Relaxed structures from a DFT study of the Σ65 (810)[001] symmetric tilt grain boundary in fcc Rh

They can include metastable forms and reference structures, such as a clean host or a free molecule. Learned potentials proposed many of the starting structures, and made any amorphous part.

One form of the boundary (Rh110), relaxed in r2SCAN:
110
Lattice="3.8006 0 0 1.9003 15.3208 0 0 0 26.4681" pbc="T T T"
Rh 2.85 9.761 0.194
Rh 4.751 7.86 0.503
Rh 2.85 5.98 0.847
Rh 0.95 4.144 1.12
Rh 2.85 2.31 1.309
Rh 0.95 0.434 1.425
Rh 4.751 13.812 1.564
Rh 2.85 11.893 1.761
Rh 4.751 10.007 2.026
Rh 2.85 8.09 2.362
Rh 0.95 6.195 2.827
Rh 2.85 4.404 3.169
Rh 2.85 0.631 3.323
Rh 0.95 2.52 3.266
Rh 2.85 14.066 3.367
Rh 4.751 12.089 3.56
Rh 2.85 10.189 3.901
Rh 4.751 8.41 4.068
Rh 2.85 6.536 4.994
Rh 0.95 0.702 5.227
Rh 2.85 2.644 5.228
Rh 0.95 4.597 5.227
Rh 2.85 12.343 5.224
Rh 4.751 14.134 5.228
Rh 4.751 8.312 6.375
Rh 2.85 10.151 6.532
Rh 4.751 12.061 6.88
Rh 2.85 0.626 7.131
Rh 2.85 14.058 7.084
Rh 0.95 2.527 7.182
Rh 2.85 4.437 7.241
Rh 0.95 6.184 7.701
Rh 2.85 8.074 8.1
Rh 4.751 9.976 8.407
Rh 2.85 11.868 8.678
Rh 4.751 13.789 8.881
Rh 0.95 0.418 9.025
Rh 2.85 2.297 9.141
Rh 0.95 4.122 9.345
Rh 2.85 5.963 9.616
Rh 4.751 7.849 9.96
Rh 2.85 9.748 10.26
Rh 4.751 11.645 10.536
Rh 2.85 13.543 10.725
Rh 2.85 0.129 10.889
Rh 0.95 2.011 11.078
Rh 2.85 3.891 11.277
Rh 0.95 5.769 11.533
Rh 2.85 7.655 11.845
Rh 4.751 9.536 12.155
Rh 2.85 11.406 12.409
Rh 4.751 13.283 12.608
Rh 2.85 15.169 12.789
Rh 2.85 1.751 12.955
Rh 0.95 3.653 13.139
Rh 2.85 5.559 13.428
Rh 0.95 7.461 13.737
Rh 2.85 9.34 14.081
Rh 4.751 11.176 14.354
Rh 2.85 13.011 14.543
Rh 4.751 14.887 14.659
Rh 0.95 1.509 14.798
Rh 2.85 3.428 14.995
Rh 0.95 5.314 15.26
Rh 2.85 7.231 15.596
Rh 4.751 9.126 16.061
Rh 2.85 10.917 16.403
Rh 4.751 12.801 16.5
Rh 2.85 1.255 16.601
Rh 2.85 14.69 16.557
Rh 0.95 3.232 16.794
Rh 2.85 5.132 17.135
Rh 0.95 6.911 17.302
Rh 2.85 8.785 18.228
Rh 0.95 1.187 18.462
Rh 2.85 2.978 18.459
Rh 4.751 10.723 18.461
Rh 2.85 12.676 18.462
Rh 4.751 14.619 18.461
Rh 0.95 7.009 19.61
Rh 2.85 5.17 19.766
Rh 0.95 3.26 20.114
Rh 2.85 1.263 20.318
Rh 4.751 12.793 20.416
Rh 2.85 14.695 20.365
Rh 2.85 10.884 20.475
Rh 4.751 9.136 20.935
Rh 2.85 7.247 21.334
Rh 0.95 5.345 21.641
Rh 2.85 3.452 21.912
Rh 0.95 1.532 22.115
Rh 4.751 14.903 22.259
Rh 2.85 13.024 22.375
Rh 4.751 11.199 22.579
Rh 2.85 9.358 22.85
Rh 0.95 7.472 23.194
Rh 2.85 5.573 23.494
Rh 0.95 3.676 23.77
Rh 2.85 1.778 23.959
Rh 2.85 15.192 24.123
Rh 4.751 13.309 24.312
Rh 2.85 11.43 24.511
Rh 4.751 9.552 24.767
Rh 2.85 7.666 25.079
Rh 0.95 5.785 25.389
Rh 2.85 3.915 25.643
Rh 0.95 2.038 25.842
Rh 2.85 0.152 26.023
Rh 2.85 13.569 26.189
Rh 4.751 11.668 26.373

One form of the boundary (Rh108), relaxed in r2SCAN:
108
Lattice="3.8006 0 0 1.9003 15.3208 0 0 0 25.9971" pbc="T T T"
Rh 4.751 10.377 0.212
Rh 2.85 8.469 0.395
Rh 0.95 6.558 0.556
Rh 2.85 4.649 0.763
Rh 0.95 2.783 0.967
Rh 2.85 0.925 1.236
Rh 2.85 14.374 1.572
Rh 4.751 12.514 1.833
Rh 2.85 10.641 2.049
Rh 4.751 8.738 2.27
Rh 2.85 6.818 2.429
Rh 0.95 4.909 2.613
Rh 2.85 3.005 2.868
Rh 0.95 1.12 3.158
Rh 4.751 14.568 3.493
Rh 2.85 12.731 3.781
Rh 4.751 10.909 3.982
Rh 2.85 9.032 4.114
Rh 0.95 7.066 4.262
Rh 2.85 5.137 4.463
Rh 0.95 3.242 4.729
Rh 2.85 1.345 5.03
Rh 2.85 14.785 5.417
Rh 2.85 11.136 5.95
Rh 4.751 13.04 5.877
Rh 2.85 7.341 6.05
Rh 4.751 9.234 5.999
Rh 0.95 5.331 6.258
Rh 2.85 3.423 6.603
Rh 0.95 1.579 6.756
Rh 2.85 5.625 7.907
Rh 0.95 7.417 7.904
Rh 2.85 9.308 7.904
Rh 4.751 11.255 7.901
Rh 2.85 13.204 7.895
Rh 4.751 15.146 8.156
Rh 0.95 1.691 9.065
Rh 2.85 3.468 9.228
Rh 0.95 5.367 9.57
Rh 2.85 7.349 9.763
Rh 4.751 9.242 9.809
Rh 2.85 11.132 9.861
Rh 4.751 13.011 9.968
Rh 2.85 14.798 10.303
Rh 2.85 1.367 10.77
Rh 0.95 3.28 11.106
Rh 2.85 5.168 11.365
Rh 0.95 7.097 11.559
Rh 2.85 9.05 11.701
Rh 4.751 10.923 11.825
Rh 2.85 12.761 12.014
Rh 4.751 14.591 12.3
Rh 0.95 1.134 12.636
Rh 2.85 3.025 12.944
Rh 0.95 4.944 13.21
Rh 2.85 6.852 13.394
Rh 4.751 8.762 13.555
Rh 2.85 10.672 13.762
Rh 4.751 12.538 13.966
Rh 2.85 14.396 14.234
Rh 2.85 0.946 14.571
Rh 0.95 2.807 14.831
Rh 2.85 4.68 15.048
Rh 0.95 6.583 15.269
Rh 2.85 8.503 15.427
Rh 4.751 10.412 15.612
Rh 2.85 12.316 15.866
Rh 4.751 14.201 16.157
Rh 0.95 0.752 16.492
Rh 2.85 2.59 16.78
Rh 0.95 4.412 16.98
Rh 2.85 6.289 17.112
Rh 4.751 8.254 17.261
Rh 2.85 10.183 17.461
Rh 4.751 12.079 17.728
Rh 2.85 13.976 18.028
Rh 2.85 0.536 18.416
Rh 0.95 2.281 18.875
Rh 2.85 4.185 18.948
Rh 0.95 6.087 18.998
Rh 2.85 7.98 19.048
Rh 4.751 9.99 19.257
Rh 2.85 11.898 19.602
Rh 4.751 13.742 19.755
Rh 2.85 2.117 20.893
Rh 0.95 4.066 20.9
Rh 2.85 6.013 20.903
Rh 4.751 7.903 20.902
Rh 2.85 9.695 20.906
Rh 0.95 0.175 21.154
Rh 4.751 13.63 22.064
Rh 2.85 11.853 22.227
Rh 4.751 9.954 22.568
Rh 0.95 6.079 22.807
Rh 2.85 7.972 22.762
Rh 2.85 4.189 22.859
Rh 0.95 2.31 22.967
Rh 2.85 0.523 23.302
Rh 2.85 13.954 23.769
Rh 4.751 12.04 24.104
Rh 2.85 10.153 24.363
Rh 4.751 8.224 24.557
Rh 2.85 6.271 24.7
Rh 0.95 4.398 24.824
Rh 2.85 2.56 25.013
Rh 0.95 0.73 25.299
Rh 4.751 14.187 25.635
Rh 2.85 12.296 25.943

One form of the boundary (Rh212), relaxed in r2SCAN:
212
Lattice="7.6012 0 0 -1.9003 15.3208 0 0 0 25.5794" pbc="T T T"
Rh 1.97 8.736 0.108
Rh 5.735 8.738 0.093
Rh 0.036 6.873 0.409
Rh 3.857 6.881 0.442
Rh 1.948 5.033 0.661
Rh 5.743 5.028 0.673
Rh 0.047 3.177 0.858
Rh 3.836 3.17 0.874
Rh 1.936 1.265 1.038
Rh 5.739 1.265 1.028
Rh 1.941 14.683 1.201
Rh 5.737 14.657 1.225
Rh 0.02 12.772 1.421
Rh 3.865 12.776 1.422
Rh 1.958 10.893 1.62
Rh 5.735 10.858 1.711
Rh 0.017 8.95 1.978
Rh 3.903 8.973 2.051
Rh 1.942 7.063 2.379
Rh 5.757 7.106 2.408
Rh 0.036 5.263 2.65
Rh 3.842 5.272 2.662
Rh 1.934 3.404 2.78
Rh 5.734 3.399 2.782
Rh 0.028 1.498 2.876
Rh 3.831 1.489 2.893
Rh 0.037 14.863 3.039
Rh 3.836 14.879 3.04
Rh 1.957 12.989 3.226
Rh 5.73 12.943 3.345
Rh 0.07 11.098 3.419
Rh 3.778 11.191 3.513
Rh 1.938 9.256 3.612
Rh 5.861 9.203 3.962
Rh 3.806 7.411 4.432
Rh 0.093 7.358 4.455
Rh 1.914 1.647 4.735
Rh 5.726 1.613 4.747
Rh 3.831 3.537 4.714
Rh 0.014 3.552 4.717
Rh 1.931 5.473 4.682
Rh 5.719 5.48 4.665
Rh 1.92 15.021 4.816
Rh -1.868 15.083 4.792
Rh 0.238 13.088 5.134
Rh 4.51 10.323 5.705
Rh 2.768 12.376 5.654
Rh -0.468 10.752 5.813
Rh 1.884 9.436 5.886
Rh 5.375 12.818 6.028
Rh 5.699 7.556 6.332
Rh 3.783 14.933 6.486
Rh -0.004 1.614 6.618
Rh 3.797 1.609 6.609
Rh 1.9 3.56 6.646
Rh -0.01 15.137 6.568
Rh 5.692 3.51 6.661
Rh -0.06 5.494 6.689
Rh 3.852 5.515 6.671
Rh 1.874 7.218 7.103
Rh -0.107 9.038 7.547
Rh 3.774 9.03 7.623
Rh 1.825 11.067 7.764
Rh 5.624 10.968 7.901
Rh -0.061 12.847 7.883
Rh 3.72 12.86 8.062
Rh 1.865 14.769 8.265
Rh 5.669 14.752 8.251
Rh 5.676 1.399 8.434
Rh 1.881 1.448 8.487
Rh -0.033 3.343 8.584
Rh 3.781 3.334 8.585
Rh 5.669 5.209 8.72
Rh 1.868 5.154 8.778
Rh -0.043 6.985 9.051
Rh 3.762 6.972 9.056
Rh 1.829 8.874 9.356
Rh 5.657 8.856 9.427
Rh -0.037 10.765 9.648
Rh 3.714 10.748 9.678
Rh 1.832 12.658 9.886
Rh 5.666 12.661 9.882
Rh -0.041 14.533 10.082
Rh 3.762 14.557 10.095
Rh -0.034 1.15 10.278
Rh 3.769 1.149 10.288
Rh 1.864 3.069 10.514
Rh 5.667 3.065 10.473
Rh -0.041 4.927 10.719
Rh 3.762 4.922 10.724
Rh 1.859 6.791 10.972
Rh 5.65 6.777 10.967
Rh 3.742 8.65 11.29
Rh -0.042 8.657 11.286
Rh 1.844 10.517 11.545
Rh 5.651 10.527 11.529
Rh 3.755 12.414 11.744
Rh -0.045 12.414 11.767
Rh 1.862 14.31 11.962
Rh 5.66 14.312 11.965
Rh 1.859 0.882 12.135
Rh 5.67 0.893 12.135
Rh -0.045 2.792 12.359
Rh 3.769 2.775 12.351
Rh 1.837 4.702 12.622
Rh 5.667 4.7 12.606
Rh -0.034 6.582 12.883
Rh 3.731 6.585 12.898
Rh 1.844 8.439 13.232
Rh 5.665 8.447 13.199
Rh -0.042 10.293 13.463
Rh 3.753 10.288 13.451
Rh 5.654 12.144 13.648
Rh 1.865 12.15 13.664
Rh -0.038 14.056 13.818
Rh 3.765 14.055 13.827
Rh 3.76 0.638 13.991
Rh -0.036 0.664 14.014
Rh 1.836 2.544 14.212
Rh 5.681 2.549 14.211
Rh 3.743 4.428 14.41
Rh -0.034 4.462 14.501
Rh 1.798 6.348 14.841
Rh 5.684 6.371 14.768
Rh -0.056 8.214 15.198
Rh 3.759 8.258 15.169
Rh 5.665 10.058 15.44
Rh 1.859 10.048 15.452
Rh -0.033 11.922 15.572
Rh 3.767 11.917 15.57
Rh 1.87 13.832 15.683
Rh 5.673 13.823 15.666
Rh 1.865 0.442 15.829
Rh 5.664 0.457 15.829
Rh 3.744 2.332 16.016
Rh -0.03 2.378 16.135
Rh 5.631 4.223 16.209
Rh 1.923 4.13 16.303
Rh 3.763 6.065 16.402
Rh -0.16 6.118 16.751
Rh 1.895 7.91 17.222
Rh 5.608 7.963 17.245
Rh -0.018 9.841 17.455
Rh 3.77 9.848 17.472
Rh 1.87 11.784 17.504
Rh 5.687 11.769 17.507
Rh -0.025 13.708 17.536
Rh 3.786 13.674 17.525
Rh 7.569 0.238 17.581
Rh 3.781 0.299 17.606
Rh 5.463 2.233 17.924
Rh 2.933 2.945 18.444
Rh 1.191 4.997 18.495
Rh 6.169 4.569 18.603
Rh 3.817 5.884 18.676
Rh 0.326 2.503 18.818
Rh 0.002 7.765 19.122
Rh 1.918 0.388 19.276
Rh 5.711 0.184 19.358
Rh 3.801 11.761 19.436
Rh 1.904 13.711 19.399
Rh 5.705 13.707 19.408
Rh 1.849 9.806 19.461
Rh 5.761 9.827 19.478
Rh 0.009 11.811 19.45
Rh 3.827 8.103 19.893
Rh 5.808 6.283 20.337
Rh 1.927 6.291 20.413
Rh 3.876 4.254 20.554
Rh 5.762 2.474 20.673
Rh 0.077 4.353 20.69
Rh 1.981 2.461 20.851
Rh 0.032 0.569 21.041
Rh 3.835 0.552 21.054
Rh 0.025 13.922 21.224
Rh 3.82 13.873 21.277
Rh 1.92 11.986 21.375
Rh 5.734 11.978 21.374
Rh 0.032 10.112 21.51
Rh 3.833 10.167 21.568
Rh 1.939 8.348 21.846
Rh 5.744 8.335 21.84
Rh 3.872 6.447 22.146
Rh 0.044 6.465 22.217
Rh 5.738 4.556 22.438
Rh 1.987 4.573 22.468
Rh 0.035 2.659 22.672
Rh 3.869 2.663 22.676
Rh 1.939 0.764 22.884
Rh 5.742 0.788 22.872
Rh 1.932 14.172 23.078
Rh 5.735 14.171 23.068
Rh 0.034 12.256 23.263
Rh 3.837 12.252 23.304
Rh 1.939 10.399 23.513
Rh 5.742 10.394 23.509
Rh 0.051 8.543 23.757
Rh 3.842 8.53 23.761
Rh 1.959 6.671 24.08
Rh 5.743 6.664 24.076
Rh 0.05 4.794 24.318
Rh 3.857 4.804 24.335
Rh 1.946 2.907 24.534
Rh 5.746 2.907 24.557
Rh 0.041 1.009 24.755
Rh 3.839 1.011 24.751
Rh 0.031 14.428 24.925
Rh 3.842 14.439 24.925
Rh 1.931 12.546 25.14
Rh 5.746 12.529 25.148
Rh 0.034 10.621 25.395
Rh 3.864 10.618 25.412

One form of the boundary (Rh106), relaxed in r2SCAN:
106
Lattice="3.8006 0 0 1.9003 15.3208 0 0 0 25.5842" pbc="T T T"
Rh 1.9 10.449 0.201
Rh 3.801 8.583 0.444
Rh 1.9 6.716 0.765
Rh 3.801 4.846 1.003
Rh 1.9 2.953 1.237
Rh 3.801 1.059 1.457
Rh 3.801 14.482 1.647
Rh 1.9 12.591 1.854
Rh 3.801 10.685 2.076
Rh 1.9 8.795 2.352
Rh 3.801 6.921 2.681
Rh 1.9 5.073 2.932
Rh 3.801 3.242 3.129
Rh 1.9 1.324 3.306
Rh 1.9 14.7 3.508
Rh 3.801 12.817 3.747
Rh 1.9 10.955 3.95
Rh 3.801 9.029 4.209
Rh 1.9 7.116 4.601
Rh 3.801 5.362 4.998
Rh 3.801 1.57 5.125
Rh 1.9 3.47 5.06
Rh 3.801 14.924 5.307
Rh 1.9 12.979 5.664
Rh 3.801 11.149 5.782
Rh 1.9 9.256 5.871
Rh 1.9 1.653 7.003
Rh 3.801 3.568 6.999
Rh 1.9 5.537 6.993
Rh 1.9 15.158 7.005
Rh 3.801 7.462 7.186
Rh 1.9 9.344 8.133
Rh 3.801 11.195 8.229
Rh 1.9 13.005 8.357
Rh 3.801 14.939 8.707
Rh 3.801 1.579 8.88
Rh 1.9 3.472 8.945
Rh 3.801 5.346 9.026
Rh 1.9 7.133 9.343
Rh 3.801 9.056 9.785
Rh 1.9 10.989 10.073
Rh 3.801 12.846 10.277
Rh 1.9 14.728 10.51
Rh 1.9 1.346 10.708
Rh 3.801 3.259 10.875
Rh 1.9 5.102 11.062
Rh 3.801 6.948 11.306
Rh 1.9 8.811 11.64
Rh 3.801 10.706 11.93
Rh 1.9 12.622 12.164
Rh 3.801 14.513 12.372
Rh 3.801 1.083 12.563
Rh 1.9 2.983 12.772
Rh 3.801 4.871 12.993
Rh 1.9 6.737 13.236
Rh 3.801 8.605 13.557
Rh 1.9 10.474 13.795
Rh 3.801 12.368 14.029
Rh 1.9 14.261 14.25
Rh 1.9 0.839 14.439
Rh 3.801 2.73 14.646
Rh 1.9 4.636 14.868
Rh 3.801 6.526 15.144
Rh 1.9 8.4 15.473
Rh 3.801 10.247 15.724
Rh 1.9 12.079 15.921
Rh 3.801 13.997 16.098
Rh 3.801 0.621 16.3
Rh 1.9 2.503 16.539
Rh 3.801 4.366 16.742
Rh 1.9 6.292 17.001
Rh 3.801 8.205 17.393
Rh 1.9 9.959 17.79
Rh 3.801 11.851 17.853
Rh 1.9 13.751 17.917
Rh 1.9 0.397 18.099
Rh 3.801 2.342 18.457
Rh 1.9 4.172 18.574
Rh 3.801 6.065 18.663
Rh 3.801 0.163 19.797
Rh 3.801 9.783 19.785
Rh 1.9 11.753 19.792
Rh 3.801 13.668 19.795
Rh 1.9 7.859 19.978
Rh 3.801 5.976 20.925
Rh 1.9 4.126 21.021
Rh 3.801 2.316 21.149
Rh 1.9 0.382 21.5
Rh 3.801 11.849 21.738
Rh 1.9 13.741 21.672
Rh 1.9 9.975 21.818
Rh 3.801 8.188 22.135
Rh 1.9 6.265 22.577
Rh 3.801 4.332 22.865
Rh 1.9 2.475 23.069
Rh 3.801 0.593 23.302
Rh 3.801 13.975 23.5
Rh 1.9 12.062 23.667
Rh 3.801 10.219 23.854
Rh 1.9 8.373 24.098
Rh 3.801 6.51 24.432
Rh 1.9 4.615 24.722
Rh 3.801 2.698 24.956
Rh 1.9 0.807 25.164
Rh 1.9 14.238 25.355
Rh 3.801 12.338 25.564

One form of the boundary (Rh212), relaxed in r2SCAN:
212
Lattice="7.6012 0 0 1.9003 15.3208 0 0 0 25.536" pbc="T T T"
Rh 8.564 13.447 -0.001
Rh 4.756 13.488 0.001
Rh 2.857 11.546 0.264
Rh 6.664 11.538 0.284
Rh 8.566 9.657 0.541
Rh 4.761 9.658 0.565
Rh 2.86 7.805 0.849
Rh 6.662 7.805 0.849
Rh 0.961 5.988 1.127
Rh 4.762 5.966 1.124
Rh 2.857 4.145 1.33
Rh 6.666 4.141 1.34
Rh 0.961 2.254 1.481
Rh 4.759 2.261 1.499
Rh 2.861 0.347 1.632
Rh 6.659 0.324 1.646
Rh 2.845 13.719 1.827
Rh 6.676 13.729 1.82
Rh 4.755 11.815 2.065
Rh 8.569 11.786 2.115
Rh 2.807 9.873 2.453
Rh 6.719 9.866 2.459
Rh 4.762 7.983 2.827
Rh 8.561 8.058 2.888
Rh 2.851 6.216 3.144
Rh 6.667 6.214 3.147
Rh 0.958 4.354 3.283
Rh 4.76 4.353 3.29
Rh 2.855 2.48 3.376
Rh 6.663 2.468 3.381
Rh 0.961 0.551 3.467
Rh 4.757 0.554 3.475
Rh 4.763 13.95 3.59
Rh 8.561 13.929 3.645
Rh 2.851 12.024 3.878
Rh 6.682 12.027 3.857
Rh 4.764 10.17 4.062
Rh 8.572 10.209 4.564
Rh 2.895 8.321 4.882
Rh 6.604 8.337 4.886
Rh 0.953 6.442 5.156
Rh 4.757 6.409 5.186
Rh 2.857 0.712 5.291
Rh 6.661 0.673 5.304
Rh 0.953 2.595 5.285
Rh 4.758 2.601 5.282
Rh 2.846 4.515 5.261
Rh 6.665 4.509 5.263
Rh 2.894 14.104 5.371
Rh 6.63 14.105 5.375
Rh 4.807 12.271 5.641
Rh 7.297 11.671 6.316
Rh 4.579 9.897 6.401
Rh 2.36 11.651 6.374
Rh 8.543 8.537 6.772
Rh 8.562 13.969 6.992
Rh 4.749 14.244 7.127
Rh 0.932 0.666 7.153
Rh 4.767 0.672 7.153
Rh 2.86 2.581 7.184
Rh 6.644 2.575 7.183
Rh 0.954 4.491 7.241
Rh 4.749 4.561 7.221
Rh 2.771 6.508 7.199
Rh 6.735 6.5 7.204
Rh 4.758 8.065 7.925
Rh 6.695 9.956 8.098
Rh 2.702 9.909 8.179
Rh 4.703 11.859 8.303
Rh 8.545 11.867 8.54
Rh 2.842 13.776 8.742
Rh 6.648 13.763 8.729
Rh 6.643 0.429 8.945
Rh 2.849 0.526 9.009
Rh 0.939 2.407 9.081
Rh 4.751 2.413 9.079
Rh 2.843 4.288 9.192
Rh 6.647 4.294 9.184
Rh 0.947 6.15 9.358
Rh 4.738 6.048 9.495
Rh 2.832 7.895 9.742
Rh 6.655 7.911 9.707
Rh 4.74 9.778 9.993
Rh 8.522 9.762 10.069
Rh 6.605 11.647 10.277
Rh 2.865 11.652 10.296
Rh 4.741 13.555 10.531
Rh 8.545 13.565 10.56
Rh 4.75 0.168 10.749
Rh 0.938 0.191 10.755
Rh 6.644 2.137 10.931
Rh 2.84 2.17 10.963
Rh 0.937 4.045 11.137
Rh 4.746 4 11.175
Rh 2.848 5.858 11.398
Rh 6.635 5.867 11.386
Rh 4.74 7.72 11.674
Rh 8.539 7.703 11.651
Rh 2.839 9.563 11.942
Rh 6.631 9.561 11.942
Rh 4.738 11.416 12.173
Rh 8.54 11.422 12.173
Rh 2.851 13.323 12.404
Rh 6.633 13.305 12.383
Rh 4.742 15.243 12.571
Rh 8.544 15.244 12.575
Rh 4.745 1.833 12.769
Rh 0.938 1.873 12.767
Rh 6.644 3.774 13.032
Rh 2.837 3.782 13.052
Rh 0.936 5.664 13.309
Rh 4.741 5.663 13.333
Rh 2.839 7.516 13.617
Rh 6.641 7.516 13.617
Rh 8.54 9.333 13.895
Rh 4.739 9.354 13.892
Rh 2.836 11.179 14.108
Rh 6.644 11.176 14.098
Rh 8.541 13.067 14.249
Rh 4.743 13.06 14.267
Rh 2.843 14.997 14.414
Rh 6.64 14.974 14.4
Rh 2.826 1.592 14.588
Rh 6.657 1.602 14.595
Rh 4.747 3.505 14.833
Rh 0.933 3.534 14.883
Rh 6.695 5.447 15.221
Rh 2.783 5.455 15.227
Rh 4.739 7.338 15.595
Rh 0.941 7.262 15.656
Rh 2.834 9.107 15.915
Rh 6.651 9.105 15.912
Rh 4.742 10.968 16.058
Rh 8.543 10.967 16.051
Rh 6.647 12.841 16.144
Rh 2.839 12.853 16.149
Rh 4.744 14.767 16.243
Rh 8.541 14.77 16.235
Rh 0.94 1.391 16.413
Rh 4.739 1.371 16.358
Rh 2.82 3.293 16.625
Rh 6.65 3.296 16.646
Rh 4.737 5.151 16.83
Rh 0.93 5.112 17.332
Rh 2.897 6.984 17.654
Rh 6.607 6.999 17.65
Rh 8.548 8.879 17.924
Rh 4.745 8.912 17.954
Rh 2.837 10.812 18.031
Rh 6.655 10.806 18.029
Rh 4.744 12.72 18.05
Rh 2.871 1.216 18.143
Rh 6.608 1.217 18.139
Rh 8.549 12.726 18.053
Rh 2.84 14.648 18.072
Rh 6.645 14.609 18.059
Rh 4.695 3.049 18.409
Rh 2.205 3.65 19.084
Rh 7.141 3.67 19.142
Rh 4.923 5.424 19.169
Rh 0.959 6.784 19.54
Rh 0.94 1.352 19.76
Rh 4.753 1.076 19.895
Rh 4.735 14.649 19.921
Rh 8.57 14.655 19.921
Rh 2.767 8.821 19.972
Rh 6.731 8.813 19.967
Rh 4.752 10.76 19.989
Rh 8.547 10.83 20.009
Rh 2.857 12.746 19.951
Rh 6.641 12.739 19.952
Rh 4.744 7.256 20.693
Rh 2.806 5.365 20.866
Rh 6.799 5.412 20.947
Rh 4.799 3.462 21.071
Rh 0.956 3.454 21.308
Rh 6.66 1.544 21.51
Rh 2.854 1.558 21.497
Rh 2.858 14.891 21.713
Rh 4.75 12.908 21.847
Rh 8.562 12.914 21.849
Rh 6.652 14.795 21.777
Rh 2.854 11.027 21.952
Rh 6.659 11.032 21.96
Rh 8.554 9.171 22.126
Rh 4.764 9.273 22.263
Rh 2.846 7.41 22.475
Rh 6.669 7.426 22.51
Rh 4.762 5.543 22.761
Rh 0.979 5.559 22.837
Rh 2.896 3.674 23.045
Rh 6.636 3.668 23.064
Rh 0.957 1.756 23.328
Rh 4.761 1.766 23.299
Rh 8.564 15.129 23.523
Rh 4.751 15.153 23.517
Rh 2.858 13.183 23.699
Rh 6.662 13.151 23.731
Rh 4.756 11.321 23.943
Rh 8.565 11.276 23.905
Rh 2.867 9.454 24.154
Rh 6.653 9.463 24.166
Rh 0.963 7.618 24.419
Rh 4.762 7.601 24.442
Rh 2.87 5.76 24.71
Rh 6.663 5.758 24.71
Rh 0.961 3.899 24.941
Rh 4.764 3.905 24.941
Rh 2.869 2.016 25.151
Rh 6.651 1.997 25.172
Rh 0.957 0.077 25.343
Rh 4.76 0.077 25.339

The cleaved cell (Rh110, net moment 1.5 μB), relaxed in r2SCAN:
110
Lattice="3.8006 0 0 1.9003 15.3208 0 0 0 39.4681" pbc="T T F"
Rh 4.752 8.416 6.896
Rh 2.852 10.238 7.1
Rh 4.752 12.087 7.309
Rh 2.852 13.978 7.521
Rh 2.852 0.549 7.75
Rh 0.951 2.443 7.983
Rh 2.852 4.351 8.213
Rh 0.951 6.25 8.416
Rh 2.852 8.094 8.62
Rh 4.752 10.012 8.911
Rh 2.852 11.899 9.138
Rh 4.752 13.753 9.333
Rh 0.951 0.318 9.548
Rh 2.852 2.226 9.773
Rh 0.951 4.129 10.003
Rh 2.852 6.022 10.257
Rh 4.752 7.909 10.522
Rh 2.852 9.782 10.791
Rh 4.752 11.644 11.027
Rh 2.852 13.52 11.243
Rh 2.852 0.077 11.44
Rh 0.951 1.954 11.648
Rh 2.852 3.873 11.881
Rh 0.951 5.786 12.137
Rh 2.852 7.673 12.419
Rh 4.752 9.542 12.7
Rh 2.852 11.402 12.951
Rh 4.752 13.262 13.153
Rh 2.852 15.137 13.346
Rh 2.852 1.72 13.525
Rh 0.951 3.626 13.718
Rh 2.852 5.554 14.003
Rh 0.951 7.466 14.305
Rh 2.852 9.343 14.635
Rh 4.752 11.169 14.904
Rh 2.852 12.998 15.092
Rh 4.752 14.867 15.216
Rh 0.951 1.486 15.36
Rh 2.852 3.413 15.555
Rh 0.951 5.305 15.82
Rh 2.852 7.234 16.16
Rh 4.752 9.122 16.618
Rh 2.852 10.917 16.954
Rh 4.752 12.794 17.057
Rh 2.852 14.676 17.118
Rh 2.852 1.238 17.161
Rh 0.951 3.215 17.349
Rh 2.852 5.116 17.686
Rh 0.951 6.89 17.857
Rh 2.852 8.76 18.686
Rh 0.951 1.173 19.024
Rh 2.852 2.969 19.018
Rh 4.752 10.703 19.043
Rh 2.852 12.662 19.028
Rh 4.752 14.602 19.026
Rh 0.951 7.043 20.165
Rh 2.852 5.18 20.316
Rh 0.951 3.258 20.67
Rh 2.852 1.251 20.88
Rh 2.852 14.684 20.933
Rh 2.852 10.884 21.044
Rh 4.752 12.788 20.991
Rh 4.752 9.151 21.521
Rh 2.852 7.266 21.885
Rh 0.951 5.358 22.183
Rh 2.852 3.455 22.458
Rh 0.951 1.522 22.672
Rh 4.752 14.889 22.832
Rh 2.852 13.024 22.96
Rh 4.752 11.214 23.169
Rh 2.852 9.379 23.426
Rh 0.951 7.501 23.745
Rh 2.852 5.597 24.025
Rh 0.951 3.675 24.292
Rh 2.852 1.754 24.505
Rh 2.852 15.167 24.694
Rh 4.752 13.296 24.916
Rh 2.852 11.44 25.115
Rh 4.752 9.582 25.347
Rh 2.852 7.709 25.629
Rh 0.951 5.819 25.882
Rh 2.852 3.911 26.123
Rh 0.951 2.003 26.356
Rh 2.852 0.106 26.585
Rh 2.852 13.538 26.81
Rh 4.752 11.667 27.025
Rh 2.852 9.806 27.287
Rh 4.752 7.932 27.523
Rh 2.852 6.035 27.762
Rh 0.951 4.147 28.005
Rh 2.852 2.258 28.233
Rh 0.951 0.36 28.467
Rh 4.752 13.797 28.696
Rh 2.852 11.922 28.948
Rh 4.752 10.05 29.188
Rh 2.852 8.169 29.428
Rh 0.951 6.285 29.648
Rh 2.852 4.385 29.887
Rh 0.951 2.489 30.125
Rh 2.852 0.62 30.332
Rh 2.852 14.04 30.565
Rh 4.752 12.112 30.855
Rh 2.852 10.272 31.043
Rh 4.752 8.384 31.231
Rh 2.852 6.496 31.454
Rh 0.951 4.615 31.685
Rh 2.852 2.719 31.925
Rh 0.951 0.814 32.149
Rh 4.752 14.271 32.366
Rh 2.852 12.439 32.572
